Relaxed crystal structures

LiCo2O4 (P2/m), relaxed in r2SCANh:
{"group": "P2/m", "cell": {"a": 4.808, "b": 2.79, "c": 5.079, "beta": 109.96}, "sites": [["Co", "1a", 0, 0, 0], ["Co", "1e", 0.5, 0.5, 0], ["Li", "1f", 0, 0.5, 0.5], ["O", "2m", 0.7486, 0, 0.2065], ["O", "2n", 0.2321, 0.5, 0.2]]}

Co2TeO6 (P-31m), relaxed in r2SCAN+U:
{"group": "P-31m", "cell": {"a": 5.01, "c": 4.791}, "sites": [["Te", "1a", 0, 0, 0], ["Co", "2c", "1/3", "2/3", 0], ["O", "6k", 0.3382, 0, 0.2029]]}

Li4Co7O14 (C2/m), relaxed in r2SCAN+U:
{"group": "C2/m", "cell": {"a": 32.631, "b": 2.805, "c": 5.685, "beta": 119.09}, "sites": [["Co", "2c", 0, 0, 0.5], ["Co", "4i", 0.5712, 0, -0.0714], ["Co", "4i", 0.1426, 0, 0.3582], ["Co", "4i", 0.7137, 0, -0.2137], ["Li", "4i", 0.572, 0, 0.4317], ["Li", "4i", 0.7071, 0, 0.2392], ["O", "4i", 0.0773, 0, 0.1724], ["O", "4i", 0.22, 0, 0.0294], ["O", "4i", 0.3535, 0, 0.4151], ["O", "4i", 0.4955, 0, 0.2712], ["O", "4i", 0.6379, 0, 0.1281], ["O", "4i", 0.7916, 0, 0.4591], ["O", "4i", 0.9347, 0, 0.3149]]}

LiCo2O4 (P2/c), relaxed in r2SCAN+U:
{"group": "P2/c", "cell": {"a": 5.099, "b": 5.583, "c": 4.849, "beta": 106.54}, "sites": [["Co", "2e", 0, 0.127, 0.25], ["Co", "2e", 0, 0.624, 0.25], ["Li", "2f", 0.5, 0.8069, 0.25], ["O", "4g", 0.2019, 0.1196, 0.9764], ["O", "4g", 0.198, 0.6304, 0.9752]]}

Li3Co5O10 (C2/m), relaxed in r2SCAN+U:
{"group": "C2/m", "cell": {"a": 24.192, "b": 2.804, "c": 5.679, "beta": 122.51}, "sites": [["Co", "2a", 0, 0, 0], ["Co", "4i", 0.5998, 0, -0.0023], ["Co", "4i", 0.1993, 0, -0.0036], ["Li", "2c", 0, 0, 0.5], ["Li", "4i", 0.1899, 0, 0.5033], ["O", "4i", 0.0931, 0, 0.2], ["O", "4i", 0.2919, 0, 0.2094], ["O", "4i", 0.4915, 0, 0.2075], ["O", "4i", 0.6917, 0, 0.2098], ["O", "4i", 0.8947, 0, 0.2053]]}

Li3Co5O10 (C2/m), relaxed in r2SCAN:
{"group": "C2/m", "cell": {"a": 24.117, "b": 2.793, "c": 5.678, "beta": 123.09}, "sites": [["Co", "2a", 0, 0, 0], ["Co", "4i", 0.5999, 0, 0.0002], ["Co", "4i", 0.1992, 0, -0.0019], ["Li", "2c", 0, 0, 0.5], ["Li", "4i", 0.1899, 0, 0.4996], ["O", "4i", 0.0928, 0, 0.2009], ["O", "4i", 0.2926, 0, 0.2057], ["O", "4i", 0.4924, 0, 0.2071], ["O", "4i", 0.6943, 0, 0.2143], ["O", "4i", 0.8932, 0, 0.1989]]}

Li3Co5O10 (C2/c), relaxed in r2SCAN+U:
{"group": "C2/c", "cell": {"a": 13.995, "b": 4.836, "c": 10.369, "beta": 107.07}, "sites": [["Co", "4a", 0, 0, 0], ["Co", "8f", 0.1992, -0.0026, -0.0016], ["Co", "8f", 0.4011, 0.0036, 0.0019], ["Li", "4e", 0, 0.123, 0.25], ["Li", "8f", 0.3484, 0.1332, 0.2381], ["O", "8f", 0.022, 0.3358, 0.101], ["O", "8f", 0.2233, 0.3265, 0.0981], ["O", "8f", 0.4202, 0.3419, 0.1036], ["O", "8f", 0.622, 0.3309, 0.096], ["O", "8f", 0.8201, 0.3371, 0.0991]]}

Li4Co7O14 (C2/m), relaxed in r2SCAN+U:
{"group": "C2/m", "cell": {"a": 4.835, "b": 19.635, "c": 5.047, "beta": 109.33}, "sites": [["Co", "2a", 0, 0, 0], ["Co", "4g", 0, 0.1434, 0], ["Co", "4g", 0, 0.2862, 0], ["Co", "4g", 0, 0.4285, 0], ["Li", "4h", 0, 0.072, 0.5], ["Li", "4h", 0, 0.215, 0.5], ["O", "4i", 0.7467, 0, 0.2086], ["O", "8j", 0.7479, 0.1426, 0.2094], ["O", "8j", 0.7339, 0.2848, 0.2093], ["O", "8j", 0.7292, 0.4282, 0.2016]]}
